Relaxed structures from a DFT study of an adatom of Sc on free-standing monolayer 2H-WS2

They can include metastable forms and reference structures, such as a clean host or a free molecule. Learned potentials proposed many of the starting structures, and made any amorphous part.

A slab (S72ScW36, charge +2, net moment 1 μB), relaxed in r2SCAN+rVV10:
109
Lattice="19.0199 0 0 -9.5099 16.4717 0 0 0 19" pbc="T T F"
S 0.001 1.825 7.14
S 3.173 1.832 7.109
S 6.339 1.834 7.094
S 9.511 1.833 7.084
S 12.682 1.834 7.094
S 15.848 1.832 7.109
S -1.586 4.569 7.106
S 1.588 4.569 7.106
S 4.757 4.573 7.095
S 7.926 4.576 7.085
S 11.095 4.576 7.085
S 14.264 4.573 7.095
S -3.171 7.317 7.088
S 0.001 7.313 7.092
S 3.172 7.318 7.088
S 6.343 7.32 7.087
S 9.511 7.321 7.086
S 12.678 7.32 7.087
S -4.759 10.065 7.089
S -1.586 10.065 7.084
S 1.588 10.065 7.084
S 4.76 10.065 7.089
S 7.929 10.066 7.098
S 11.092 10.066 7.098
S -6.349 12.811 7.108
S -3.176 12.814 7.091
S 0.001 12.813 7.083
S 3.178 12.814 7.091
S 6.35 12.811 7.108
S 9.511 12.81 7.117
S -7.926 15.555 7.141
S -4.759 15.563 7.105
S -1.586 15.56 7.086
S 1.587 15.56 7.086
S 4.76 15.563 7.105
S 7.927 15.555 7.141
W 9.51 0.003 8.648
W 9.511 5.49 8.649
W 0.001 10.981 8.646
W -1.584 13.728 8.649
W 1.585 13.728 8.649
W 3.187 0.017 8.682
W 6.348 0.004 8.658
W 12.673 0.004 8.658
W 15.834 0.017 8.682
W 7.929 2.749 8.651
W 11.092 2.749 8.651
W 1.607 2.75 8.684
W 4.764 2.75 8.669
W 14.257 2.75 8.669
W 17.414 2.75 8.684
W 0.001 5.49 8.665
W 3.177 5.494 8.66
W 6.345 5.492 8.653
W 12.676 5.492 8.653
W 15.844 5.494 8.66
W -1.586 8.236 8.651
W 1.587 8.236 8.65
W 4.758 8.234 8.651
W 7.927 8.231 8.654
W 11.094 8.231 8.654
W 14.263 8.234 8.651
W -3.17 10.98 8.65
W 3.171 10.98 8.65
W 6.34 10.973 8.662
W 9.511 10.971 8.673
W 12.681 10.973 8.663
W -4.755 13.726 8.665
W 4.757 13.726 8.665
W 7.926 13.704 8.69
W 11.095 13.704 8.69
W -9.509 16.47 8.696
S 3.193 1.844 10.248
S 6.356 1.834 10.223
S 9.511 1.831 10.214
S 12.665 1.834 10.223
S 15.828 1.844 10.248
S -1.595 4.597 10.232
S 1.596 4.597 10.232
S 4.766 4.587 10.224
S 7.93 4.577 10.216
S 11.091 4.577 10.216
S 14.255 4.586 10.224
S -3.172 7.328 10.217
S 0.001 7.329 10.218
S 3.173 7.328 10.217
S 6.341 7.319 10.217
S 9.511 7.315 10.217
S 12.68 7.319 10.217
S 7.921 10.05 10.227
S 11.1 10.05 10.227
S -4.748 10.059 10.218
S -1.582 10.067 10.211
S 1.584 10.067 10.211
S 4.749 10.059 10.218
S -6.321 12.789 10.235
S -3.162 12.808 10.217
S 0.001 12.81 10.21
S 3.163 12.808 10.216
S 6.322 12.789 10.235
S -4.729 15.556 10.229
S -1.576 15.555 10.215
S 1.577 15.555 10.215
S 4.73 15.555 10.229
S 0.001 1.867 10.254
S 9.51 12.784 10.252
S -7.882 15.536 10.253
S 7.883 15.536 10.253
Sc 0.001 0.02 11.917

A slab (S72ScW36, net moment 3 μB), relaxed in r2SCAN+rVV10:
109
Lattice="19.0199 0 0 -9.5099 16.4717 0 0 0 19" pbc="T T F"
S 3.172 1.831 7.048
S 6.339 1.832 7.05
S 9.51 1.83 7.047
S 12.681 1.832 7.05
S 15.848 1.831 7.048
S 4.756 4.573 7.05
S 7.926 4.575 7.046
S 11.095 4.575 7.046
S 14.264 4.573 7.05
S -3.17 7.32 7.048
S 3.17 7.32 7.048
S 6.34 7.32 7.046
S 9.51 7.32 7.046
S 12.68 7.32 7.047
S -4.755 10.066 7.048
S -1.585 10.065 7.048
S 1.585 10.066 7.048
S 4.756 10.066 7.048
S 7.927 10.066 7.05
S 11.093 10.066 7.05
S 0 12.811 7.048
S 9.51 12.809 7.048
S -1.585 15.557 7.048
S 1.586 15.557 7.049
S 0 1.823 7.067
S -1.586 4.574 7.052
S 1.587 4.573 7.053
S 0 7.316 7.051
S -6.342 12.81 7.052
S -3.173 12.813 7.051
S 3.174 12.813 7.052
S 6.342 12.81 7.053
S -7.93 15.559 7.067
S -4.755 15.558 7.052
S 4.756 15.558 7.053
S 7.931 15.559 7.067
W 0 -0.001 8.63
W 3.176 0.009 8.619
W 6.343 0.002 8.613
W 9.51 0.001 8.611
W 12.677 0.002 8.613
W 15.845 0.009 8.619
W 1.596 2.745 8.619
W 4.756 2.745 8.614
W 7.927 2.746 8.61
W 11.094 2.746 8.61
W 14.264 2.745 8.615
W 17.424 2.745 8.619
W 0 5.486 8.616
W 3.173 5.492 8.613
W 6.342 5.491 8.61
W 9.51 5.49 8.609
W 12.678 5.491 8.61
W 15.847 5.492 8.613
W -4.755 8.235 8.611
W -1.585 8.236 8.612
W 1.586 8.236 8.612
W 4.756 8.235 8.61
W 7.926 8.233 8.61
W 11.095 8.233 8.61
W -3.169 10.98 8.612
W 0 10.981 8.611
W 3.17 10.98 8.612
W 6.34 10.977 8.613
W 9.51 10.98 8.614
W 12.68 10.977 8.613
W -4.758 13.728 8.616
W -1.584 13.726 8.612
W 1.585 13.726 8.612
W 4.759 13.728 8.617
W 7.931 13.716 8.619
W 11.09 13.716 8.619
S 0 1.848 10.211
S 3.176 1.833 10.191
S 6.344 1.832 10.176
S 9.51 1.831 10.174
S 12.676 1.832 10.176
S 15.845 1.833 10.191
S -1.591 4.582 10.181
S 1.592 4.582 10.181
S 4.76 4.577 10.175
S 7.927 4.576 10.173
S 11.093 4.576 10.173
S 14.261 4.577 10.176
S -3.171 7.322 10.174
S 0 7.32 10.175
S 3.172 7.322 10.174
S 6.341 7.32 10.174
S 9.51 7.318 10.173
S 12.679 7.32 10.174
S -4.754 10.064 10.174
S -1.584 10.066 10.175
S 1.585 10.066 10.175
S 4.754 10.064 10.174
S 7.925 10.061 10.175
S 11.095 10.061 10.175
S -6.336 12.802 10.181
S -3.169 12.811 10.175
S 0 12.81 10.175
S 3.17 12.811 10.175
S 6.337 12.802 10.181
S 9.51 12.805 10.191
S -7.909 15.547 10.21
S 7.91 15.547 10.211
S -4.745 15.558 10.181
S -1.583 15.556 10.174
S 1.583 15.556 10.175
S 4.746 15.558 10.181
Sc 0.002 -0.001 11.954

A slab (S72ScW36, net moment 1 μB), relaxed in r2SCAN+rVV10:
109
Lattice="19.0199 0 0 -9.5099 16.4717 0 0 0 19" pbc="T T F"
S 0.015 1.841 7.347
S 3.174 1.824 7.288
S 6.342 1.825 7.266
S 9.514 1.825 7.268
S 12.689 1.823 7.298
S -1.586 4.523 7.346
S 1.582 4.583 7.287
S 4.756 4.575 7.259
S 7.929 4.573 7.255
S 11.102 4.572 7.267
S 14.274 4.572 7.299
S -3.166 7.307 7.288
S -0.005 7.307 7.285
S 3.168 7.324 7.264
S 6.342 7.322 7.254
S 9.516 7.321 7.257
S 12.687 7.32 7.272
S -4.754 10.066 7.277
S -1.587 10.061 7.279
S 1.582 10.066 7.272
S 4.754 10.07 7.266
S 7.927 10.069 7.264
S 11.1 10.069 7.272
S -6.353 12.822 7.288
S -3.177 12.813 7.28
S 0.001 12.812 7.277
S 3.177 12.82 7.286
S 6.338 12.819 7.295
S 9.513 12.815 7.297
S -7.98 15.584 7.35
S -4.773 15.559 7.286
S -1.588 15.554 7.273
S 1.596 15.558 7.287
S 4.787 15.574 7.34
S 15.861 1.818 7.386
S 7.918 15.561 7.376
W 6.338 -0.002 8.837
W 7.927 2.745 8.823
W 11.087 2.746 8.838
W 4.768 2.752 8.833
W 3.183 5.499 8.832
W 6.345 5.492 8.817
W 9.51 5.491 8.821
W 12.674 5.496 8.841
W -4.752 8.237 8.842
W -1.584 8.234 8.847
W 1.586 8.236 8.835
W 4.758 8.236 8.822
W 7.927 8.232 8.82
W 11.096 8.234 8.827
W -6.338 10.982 8.842
W -3.171 10.981 8.84
W -0.001 10.981 8.838
W 3.169 10.978 8.836
W 6.339 10.971 8.836
W 9.512 10.969 8.84
W -4.759 13.728 8.848
W -1.587 13.725 8.838
W 1.582 13.724 8.846
W -0.004 16.47 8.837
W 3.173 0.01 8.864
W 12.672 -0.001 8.87
W 18.966 0.059 8.921
W -1.55 2.695 8.929
W 1.633 2.775 8.862
W 14.229 2.768 8.879
W 0.01 5.493 8.865
W 15.842 5.494 8.869
W 4.752 13.718 8.87
W 7.927 13.678 8.876
W 11.089 13.715 8.868
W 6.347 16.463 8.947
S 3.218 1.842 10.419
S 6.352 1.834 10.393
S 9.499 1.832 10.395
S 12.636 1.835 10.427
S -1.579 4.584 10.437
S 1.62 4.613 10.42
S 4.773 4.586 10.391
S 7.926 4.578 10.382
S 11.081 4.582 10.396
S 14.239 4.611 10.429
S -3.171 7.334 10.418
S 0.007 7.332 10.412
S 3.181 7.33 10.392
S 6.344 7.318 10.381
S 9.508 7.318 10.384
S 12.673 7.328 10.398
S 7.924 10.047 10.395
S -4.754 10.067 10.405
S -1.585 10.069 10.403
S 1.585 10.065 10.399
S 4.753 10.054 10.393
S 11.099 10.053 10.398
S -6.332 12.804 10.418
S -3.17 12.811 10.404
S -0.005 12.808 10.403
S 3.156 12.796 10.413
S 6.323 12.766 10.425
S 9.527 12.766 10.428
S 1.565 15.55 10.414
S -7.932 15.563 10.43
S -4.748 15.556 10.413
S -1.589 15.556 10.401
S 4.721 15.534 10.453
S 0.164 1.938 10.58
S 15.701 1.889 10.584
S 7.885 15.378 10.592
Sc 17.475 0.915 11.746

A slab (S72ScW36, net moment 3 μB), relaxed in r2SCAN+rVV10:
109
Lattice="19.0199 0 0 -9.5099 16.4717 0 0 0 19" pbc="T T F"
S 3.166 1.824 7.208
S 6.338 1.824 7.181
S 9.512 1.824 7.181
S 12.685 1.824 7.208
S 1.578 4.574 7.208
S 4.752 4.573 7.177
S 7.925 4.573 7.166
S 11.099 4.573 7.177
S 14.273 4.574 7.208
S -3.164 7.302 7.209
S -0.006 7.302 7.209
S 3.164 7.322 7.181
S 6.338 7.322 7.166
S 9.513 7.322 7.166
S 12.687 7.322 7.181
S -4.752 10.067 7.191
S -1.585 10.061 7.197
S 1.583 10.067 7.191
S 4.751 10.07 7.181
S 7.925 10.07 7.177
S 11.1 10.071 7.181
S -6.352 12.825 7.209
S -3.174 12.813 7.197
S 0.005 12.813 7.197
S 3.183 12.825 7.209
S 6.338 12.818 7.208
S 9.513 12.818 7.208
S -4.773 15.56 7.209
S -1.585 15.554 7.191
S 1.604 15.56 7.209
S -0.022 1.817 7.302
S 15.872 1.817 7.302
S -1.585 4.525 7.273
S -7.968 15.581 7.273
S 4.799 15.581 7.273
S 7.925 15.582 7.302
W 4.767 2.749 8.75
W 7.925 2.747 8.737
W 11.084 2.749 8.75
W 3.18 5.498 8.75
W 6.344 5.492 8.73
W 9.507 5.492 8.73
W 12.671 5.498 8.75
W 4.757 8.235 8.737
W 7.925 8.232 8.73
W 11.094 8.235 8.737
W 6.338 10.968 8.75
W 9.513 10.968 8.75
W 3.173 0.009 8.792
W 6.342 0 8.754
W 9.509 0 8.754
W 12.678 0.009 8.792
W 1.618 2.764 8.778
W 14.233 2.764 8.777
W 0.01 5.488 8.792
W 15.841 5.488 8.792
W -4.755 8.236 8.755
W -1.585 8.235 8.767
W 1.586 8.236 8.754
W -6.339 10.98 8.755
W -3.17 10.981 8.757
W 0 10.981 8.757
W 3.17 10.98 8.754
W -4.755 13.726 8.767
W -1.585 13.726 8.757
W 1.586 13.726 8.767
W 4.762 13.719 8.792
W 7.925 13.689 8.778
W 11.089 13.719 8.792
W 15.868 0.01 8.887
W 19.003 0.009 8.887
W 17.435 2.725 8.887
S 3.214 1.847 10.342
S 6.352 1.836 10.31
S 9.499 1.836 10.31
S 12.637 1.847 10.342
S 1.622 4.604 10.342
S 4.773 4.585 10.304
S 7.925 4.581 10.294
S 11.078 4.585 10.304
S 14.229 4.604 10.342
S -3.177 7.334 10.333
S 0.008 7.334 10.333
S 3.182 7.328 10.31
S 6.345 7.318 10.295
S 9.506 7.318 10.295
S 12.669 7.328 10.31
S 7.925 10.046 10.304
S -4.756 10.065 10.318
S -1.585 10.07 10.323
S 1.587 10.065 10.318
S 4.755 10.052 10.31
S 11.096 10.053 10.31
S -6.331 12.798 10.333
S -3.166 12.809 10.323
S -0.003 12.809 10.323
S 3.162 12.798 10.333
S 6.333 12.765 10.342
S 9.517 12.765 10.342
S -4.739 15.556 10.333
S -1.585 15.558 10.318
S 1.57 15.556 10.332
S -1.585 4.613 10.385
S -7.891 15.537 10.385
S 4.722 15.537 10.385
S 0.123 1.901 10.485
S 15.727 1.901 10.485
S 7.925 15.415 10.485
Sc 17.435 0.915 11.834

A slab (S72ScW36, charge +1, net moment 2 μB), relaxed in r2SCAN+rVV10:
109
Lattice="19.0199 0 0 -9.5099 16.4717 0 0 0 19" pbc="T T F"
S 0.001 1.837 7.101
S 3.175 1.833 7.088
S 6.34 1.832 7.089
S 9.51 1.831 7.086
S 12.68 1.832 7.089
S 15.846 1.833 7.087
S -1.587 4.58 7.089
S 1.588 4.58 7.089
S 4.757 4.574 7.089
S 7.926 4.576 7.085
S 11.095 4.576 7.085
S 14.264 4.575 7.089
S -3.17 7.321 7.086
S 0.001 7.319 7.089
S 3.172 7.321 7.086
S 6.342 7.32 7.086
S 9.511 7.32 7.085
S 12.68 7.32 7.086
S -4.754 10.065 7.087
S -1.584 10.066 7.086
S 1.586 10.065 7.085
S 4.756 10.064 7.086
S 7.927 10.065 7.089
S 11.095 10.065 7.089
S -6.336 12.806 7.089
S -3.171 12.812 7.089
S 0.001 12.811 7.085
S 3.172 12.812 7.088
S 6.338 12.806 7.089
S 9.511 12.806 7.088
S -7.918 15.553 7.102
S -4.749 15.556 7.089
S -1.584 15.557 7.086
S 1.584 15.557 7.086
S 4.75 15.556 7.088
S 7.919 15.552 7.101
W 0 0 8.641
W 9.51 0.001 8.649
W 11.094 2.747 8.65
W 9.511 5.49 8.649
W -4.755 8.235 8.65
W -1.585 8.236 8.65
W 1.587 8.236 8.65
W 4.757 8.235 8.65
W -3.169 10.98 8.65
W 0.001 10.981 8.649
W 3.17 10.98 8.65
W -1.583 13.727 8.65
W 1.584 13.726 8.65
W 3.186 0.007 8.657
W 6.345 0.001 8.652
W 12.676 0.001 8.651
W 15.835 0.007 8.656
W 4.758 2.747 8.656
W 7.927 2.747 8.65
W 14.263 2.747 8.656
W 1.599 2.755 8.657
W 17.422 2.755 8.657
W -3.172 5.494 8.652
W 0.001 5.49 8.654
W 3.174 5.494 8.652
W 6.343 5.491 8.65
W 12.678 5.491 8.65
W 7.927 8.234 8.65
W 11.095 8.233 8.65
W -6.338 10.976 8.652
W 6.339 10.976 8.652
W 9.511 10.978 8.656
W -4.754 13.726 8.654
W 4.756 13.726 8.653
W 7.924 13.709 8.656
W 11.097 13.709 8.657
S 0 1.847 10.222
S 3.176 1.833 10.223
S 6.347 1.831 10.216
S 9.511 1.831 10.213
S 12.674 1.831 10.215
S 15.845 1.833 10.222
S -1.591 4.586 10.219
S 1.592 4.587 10.219
S 4.76 4.58 10.216
S 7.928 4.576 10.213
S 11.094 4.576 10.213
S 14.261 4.58 10.215
S -3.171 7.324 10.214
S 0.001 7.323 10.213
S 3.172 7.324 10.214
S 6.342 7.32 10.213
S 9.511 7.318 10.213
S 12.68 7.32 10.213
S -4.752 10.063 10.214
S -1.583 10.066 10.213
S 1.585 10.066 10.213
S 4.753 10.063 10.213
S 7.924 10.06 10.216
S 11.098 10.06 10.216
S -6.332 12.8 10.219
S -3.167 12.81 10.213
S 0.001 12.81 10.213
S 3.168 12.81 10.213
S 6.334 12.8 10.219
S 9.511 12.805 10.222
S -7.909 15.547 10.222
S 7.909 15.547 10.221
S -4.741 15.556 10.219
S -1.58 15.556 10.214
S 1.582 15.556 10.213
S 4.742 15.556 10.218
Sc 9.508 16.469 11.915

A slab (S72ScW36, charge +1, net moment 2 μB), relaxed in r2SCAN+rVV10:
109
Lattice="19.0199 0 0 -9.5099 16.4717 0 0 0 19" pbc="T T F"
S 6.34 1.826 7.231
S 9.512 1.826 7.232
S 4.753 4.574 7.228
S 7.926 4.573 7.218
S 11.098 4.574 7.229
S 3.166 7.322 7.231
S 6.339 7.321 7.218
S 9.512 7.321 7.219
S 12.684 7.321 7.232
S -4.753 10.066 7.238
S -1.585 10.061 7.241
S 1.584 10.067 7.237
S 4.753 10.069 7.231
S 7.925 10.069 7.229
S 11.098 10.069 7.232
S -3.173 12.813 7.241
S 0.004 12.813 7.242
S -1.584 15.555 7.237
S 3.169 1.823 7.259
S 12.682 1.824 7.26
S -1.585 4.536 7.313
S 1.579 4.577 7.259
S 14.272 4.577 7.26
S -3.166 7.307 7.254
S -0.004 7.307 7.254
S -6.349 12.821 7.254
S 3.18 12.821 7.254
S 6.335 12.815 7.26
S 9.515 12.816 7.26
S -7.958 15.576 7.312
S -4.768 15.559 7.253
S 1.599 15.56 7.254
S 4.789 15.576 7.313
S -0.01 1.824 7.353
S 15.86 1.824 7.354
S 7.925 15.568 7.353
W 3.178 0.003 8.838
W 6.343 0 8.802
W 9.508 0 8.803
W 12.673 0.003 8.839
W 4.768 2.749 8.801
W 7.925 2.747 8.788
W 11.083 2.749 8.803
W 1.629 2.77 8.837
W 14.222 2.77 8.838
W 0.007 5.495 8.838
W 3.18 5.499 8.801
W 6.344 5.492 8.783
W 9.507 5.492 8.784
W 12.671 5.499 8.803
W 15.844 5.495 8.839
W -4.756 8.237 8.803
W -1.585 8.236 8.812
W 1.587 8.237 8.802
W 4.757 8.234 8.788
W 7.925 8.232 8.783
W 11.094 8.235 8.789
W -6.339 10.978 8.803
W -3.17 10.981 8.802
W 0 10.981 8.802
W 3.17 10.978 8.803
W 6.338 10.968 8.802
W 9.513 10.968 8.802
W -4.754 13.726 8.812
W -1.585 13.726 8.802
W 1.585 13.726 8.813
W 4.755 13.718 8.838
W 7.925 13.676 8.838
W 11.096 13.718 8.838
W 15.855 0.002 8.919
W 19.015 0.002 8.918
W 17.435 2.739 8.918
S 7.925 4.579 10.348
S 6.344 7.318 10.347
S 9.507 7.318 10.348
S 3.219 1.841 10.391
S 6.353 1.834 10.36
S 9.497 1.834 10.361
S 12.632 1.841 10.392
S -1.584 4.616 10.424
S 1.619 4.612 10.391
S 4.773 4.585 10.358
S 11.078 4.585 10.359
S 14.232 4.612 10.392
S -3.176 7.339 10.381
S 0.007 7.339 10.38
S 3.181 7.33 10.36
S 12.67 7.33 10.361
S 7.925 10.046 10.359
S -4.754 10.066 10.365
S -1.585 10.071 10.368
S 1.585 10.066 10.365
S 4.752 10.052 10.36
S 11.098 10.052 10.361
S -6.326 12.796 10.38
S -3.165 12.809 10.368
S -0.004 12.808 10.368
S 3.157 12.796 10.381
S 6.325 12.764 10.392
S 9.526 12.764 10.392
S -7.889 15.536 10.424
S 4.72 15.536 10.424
S -4.735 15.553 10.38
S -1.585 15.556 10.365
S 1.566 15.552 10.381
S 0.134 1.907 10.502
S 15.718 1.907 10.503
S 7.926 15.402 10.503
Sc 17.437 0.914 11.782

A slab (S72ScW36, charge +2, net moment 1 μB), relaxed in HSE06:
109
Lattice="18.9535 0 0 -9.4768 16.4142 0 0 0 19" pbc="T T F"
S 0 1.82 7.133
S 3.161 1.825 7.103
S 6.316 1.827 7.085
S 9.477 1.827 7.075
S 12.638 1.827 7.085
S 15.793 1.825 7.103
S -1.582 4.553 7.097
S 1.582 4.553 7.097
S 4.74 4.557 7.085
S 7.898 4.56 7.075
S 11.056 4.56 7.075
S 14.214 4.557 7.085
S -3.16 7.293 7.078
S 0 7.288 7.081
S 3.161 7.292 7.078
S 6.32 7.295 7.076
S 9.477 7.295 7.075
S 12.634 7.295 7.076
S -4.742 10.031 7.078
S -1.581 10.03 7.073
S 1.581 10.03 7.073
S 4.742 10.031 7.078
S 7.901 10.032 7.087
S 11.053 10.032 7.087
S -6.327 12.768 7.099
S -3.166 12.771 7.081
S 0 12.769 7.073
S 3.166 12.771 7.081
S 6.327 12.768 7.099
S 9.477 12.766 7.108
S -7.899 15.502 7.134
S -4.744 15.51 7.097
S -1.581 15.506 7.077
S 1.581 15.506 7.077
S 4.744 15.51 7.097
S 7.899 15.502 7.134
W 6.325 0.004 8.645
W 9.477 0.003 8.635
W 12.629 0.004 8.645
W 7.901 2.739 8.637
W 11.053 2.739 8.637
W 3.165 5.476 8.646
W 6.322 5.473 8.638
W 9.477 5.472 8.634
W 12.632 5.473 8.638
W 15.789 5.476 8.646
W -1.58 8.208 8.635
W 1.581 8.208 8.635
W 4.74 8.206 8.636
W 7.898 8.203 8.638
W 11.055 8.203 8.639
W 14.213 8.206 8.636
W -3.159 10.942 8.635
W 0 10.943 8.631
W 3.159 10.942 8.635
W 6.317 10.935 8.647
W 12.637 10.935 8.647
W -1.579 13.68 8.634
W 1.579 13.68 8.634
W 0 -0.001 8.687
W 3.175 0.016 8.672
W 15.779 0.016 8.672
W 1.6 2.743 8.673
W 4.747 2.741 8.655
W 14.207 2.741 8.655
W 17.354 2.743 8.673
W 0 5.472 8.651
W 9.477 10.933 8.658
W -4.739 13.679 8.651
W 4.739 13.679 8.651
W 7.898 13.657 8.677
W 11.055 13.657 8.677
S 3.183 1.839 10.231
S 6.334 1.828 10.205
S 9.477 1.825 10.196
S 12.62 1.828 10.205
S 15.771 1.839 10.23
S 0 1.867 10.234
S -1.59 4.584 10.214
S 1.59 4.584 10.214
S 4.75 4.572 10.205
S 7.902 4.562 10.196
S 11.052 4.562 10.196
S 14.204 4.572 10.205
S -3.161 7.304 10.198
S 0 7.305 10.198
S 3.161 7.304 10.198
S 6.319 7.294 10.197
S 9.477 7.29 10.197
S 12.635 7.295 10.197
S -4.731 10.024 10.198
S -1.577 10.033 10.192
S 1.578 10.033 10.192
S 4.731 10.024 10.198
S 7.892 10.015 10.207
S 11.062 10.015 10.207
S -6.299 12.744 10.216
S 6.299 12.744 10.217
S 9.477 12.737 10.233
S -3.15 12.763 10.198
S 0 12.765 10.191
S 3.151 12.763 10.198
S -7.855 15.48 10.236
S -4.711 15.5 10.213
S -1.571 15.501 10.197
S 1.571 15.501 10.197
S 4.712 15.5 10.213
S 7.855 15.481 10.236
Sc -0.001 0.022 11.927

A slab (S72ScW36, charge +1, net moment 2 μB), relaxed in HSE06:
109
Lattice="18.9535 0 0 -9.4768 16.4142 0 0 0 19" pbc="T T F"
S 0 1.83 7.096
S 3.163 1.826 7.083
S 6.317 1.825 7.083
S 9.477 1.825 7.079
S 12.637 1.825 7.083
S 15.791 1.826 7.083
S -1.581 4.564 7.083
S 1.581 4.563 7.084
S 4.739 4.558 7.083
S 7.898 4.559 7.079
S 11.056 4.559 7.079
S 14.214 4.558 7.083
S -3.16 7.296 7.08
S 0 7.294 7.082
S 3.16 7.295 7.08
S 6.319 7.294 7.079
S 9.477 7.295 7.079
S 12.634 7.295 7.079
S -4.739 10.03 7.08
S -1.58 10.031 7.079
S 1.579 10.031 7.079
S 4.738 10.03 7.08
S 7.898 10.03 7.083
S 11.054 10.031 7.083
S -6.315 12.763 7.084
S -3.16 12.767 7.082
S 0 12.767 7.079
S 3.16 12.767 7.082
S 6.315 12.763 7.084
S 9.477 12.762 7.083
S -7.892 15.498 7.096
S -4.734 15.502 7.084
S -1.579 15.503 7.08
S 1.579 15.503 7.08
S 4.734 15.502 7.084
S 7.892 15.498 7.096
W 0 0 8.635
W 3.172 0.007 8.647
W 6.322 0.001 8.641
W 9.477 0.001 8.638
W 12.632 0.001 8.641
W 15.782 0.007 8.647
W 1.592 2.743 8.647
W 4.741 2.737 8.646
W 7.899 2.737 8.639
W 11.055 2.737 8.639
W 14.213 2.737 8.645
W 17.362 2.743 8.647
W -3.162 5.475 8.641
W 0 5.472 8.643
W 3.162 5.474 8.641
W 6.32 5.471 8.639
W 9.477 5.471 8.637
W 12.634 5.472 8.639
W -4.74 8.207 8.638
W -1.58 8.208 8.638
W 1.58 8.208 8.638
W 4.739 8.206 8.638
W 7.898 8.205 8.639
W 11.055 8.205 8.639
W -6.317 10.939 8.641
W -3.159 10.942 8.639
W 0 10.943 8.637
W 3.158 10.942 8.639
W 6.316 10.938 8.641
W 9.476 10.94 8.646
W -4.738 13.678 8.643
W -1.578 13.679 8.639
W 1.578 13.679 8.639
W 4.738 13.678 8.643
W 7.896 13.663 8.647
W 11.056 13.663 8.647
S 0 1.841 10.207
S 3.164 1.827 10.208
S 6.324 1.825 10.2
S 9.477 1.825 10.197
S 12.63 1.825 10.2
S 15.79 1.827 10.207
S -1.586 4.571 10.202
S 1.585 4.571 10.203
S 4.742 4.564 10.2
S 7.899 4.56 10.197
S 11.055 4.56 10.197
S 14.211 4.564 10.2
S -3.161 7.299 10.198
S 0 7.299 10.197
S 3.16 7.299 10.198
S 6.318 7.294 10.197
S 9.477 7.293 10.197
S 12.635 7.295 10.197
S -4.736 10.028 10.198
S -1.579 10.031 10.197
S 1.578 10.031 10.197
S 4.735 10.027 10.198
S 7.895 10.024 10.2
S 11.058 10.025 10.2
S -6.311 12.756 10.203
S -3.156 12.765 10.198
S 0 12.765 10.197
S 3.156 12.765 10.198
S 6.31 12.755 10.203
S 9.476 12.76 10.207
S -7.882 15.493 10.207
S -4.725 15.501 10.203
S -1.575 15.502 10.198
S 1.576 15.502 10.198
S 4.726 15.501 10.203
S 7.882 15.493 10.207
Sc 0 0.001 11.921

A slab (S72ScW36, charge +1, net moment 2 μB), relaxed in HSE06:
109
Lattice="18.9535 0 0 -9.4768 16.4142 0 0 0 19" pbc="T T F"
S 6.317 1.819 7.237
S 9.479 1.819 7.237
S 4.736 4.557 7.234
S 7.898 4.557 7.224
S 11.06 4.557 7.235
S 3.155 7.296 7.237
S 6.317 7.296 7.224
S 9.479 7.296 7.224
S 12.641 7.296 7.237
S -4.736 10.031 7.243
S -1.579 10.026 7.247
S 1.579 10.031 7.243
S 4.736 10.034 7.237
S 7.898 10.034 7.234
S 11.06 10.034 7.237
S -3.162 12.768 7.247
S 0.005 12.768 7.247
S -1.579 15.5 7.243
S 3.157 1.816 7.266
S 12.639 1.816 7.267
S -1.579 4.518 7.322
S 1.573 4.56 7.266
S 14.223 4.56 7.267
S -3.154 7.281 7.26
S -0.004 7.281 7.26
S -6.327 12.777 7.26
S 3.169 12.777 7.26
S 6.314 12.772 7.267
S 9.482 12.772 7.267
S -7.932 15.522 7.321
S -4.752 15.505 7.26
S 1.594 15.505 7.26
S 4.774 15.523 7.322
S -0.012 1.816 7.363
S 15.808 1.816 7.364
S 7.898 15.516 7.363
W 3.167 0.003 8.84
W 6.321 0 8.804
W 9.475 0 8.804
W 12.629 0.003 8.841
W 4.751 2.739 8.803
W 7.898 2.737 8.789
W 11.045 2.739 8.804
W 1.622 2.759 8.841
W 14.174 2.759 8.841
W 0.007 5.476 8.841
W 3.169 5.48 8.803
W 6.322 5.473 8.784
W 9.474 5.473 8.784
W 12.627 5.48 8.804
W 15.789 5.476 8.841
W -4.739 8.209 8.804
W -1.579 8.208 8.814
W 1.582 8.209 8.804
W 4.74 8.206 8.789
W 7.898 8.203 8.784
W 11.055 8.206 8.789
W -6.316 10.94 8.804
W -3.158 10.942 8.804
W 0.001 10.942 8.804
W 3.159 10.94 8.804
W 6.316 10.93 8.803
W 9.48 10.93 8.804
W 7.898 13.63 8.841
W -4.737 13.677 8.814
W -1.579 13.678 8.804
W 1.579 13.678 8.814
W 4.738 13.67 8.841
W 11.058 13.67 8.841
W 15.8 0.002 8.925
W 18.949 0.002 8.925
W 17.375 2.73 8.926
S 7.898 4.563 10.344
S 6.322 7.293 10.344
S 9.474 7.293 10.344
S 3.209 1.834 10.389
S 6.332 1.828 10.357
S 9.464 1.828 10.357
S 12.587 1.834 10.39
S -1.579 4.604 10.423
S 1.614 4.596 10.389
S 4.757 4.569 10.355
S 11.039 4.569 10.355
S 14.182 4.596 10.389
S -3.165 7.315 10.378
S 0.008 7.315 10.378
S 3.17 7.304 10.357
S 12.626 7.304 10.357
S -4.737 10.031 10.362
S -1.579 10.036 10.365
S 1.58 10.031 10.362
S 4.736 10.016 10.357
S 7.898 10.01 10.355
S 11.06 10.016 10.357
S 6.303 12.718 10.389
S 9.492 12.718 10.389
S -6.303 12.751 10.378
S -3.154 12.763 10.365
S -0.004 12.763 10.365
S 3.146 12.75 10.378
S -7.858 15.48 10.423
S -4.717 15.498 10.378
S -1.579 15.501 10.362
S 1.56 15.498 10.378
S 4.701 15.48 10.423
S 0.137 1.902 10.504
S 15.659 1.902 10.505
S 7.898 15.345 10.504
Sc 17.375 0.911 11.776
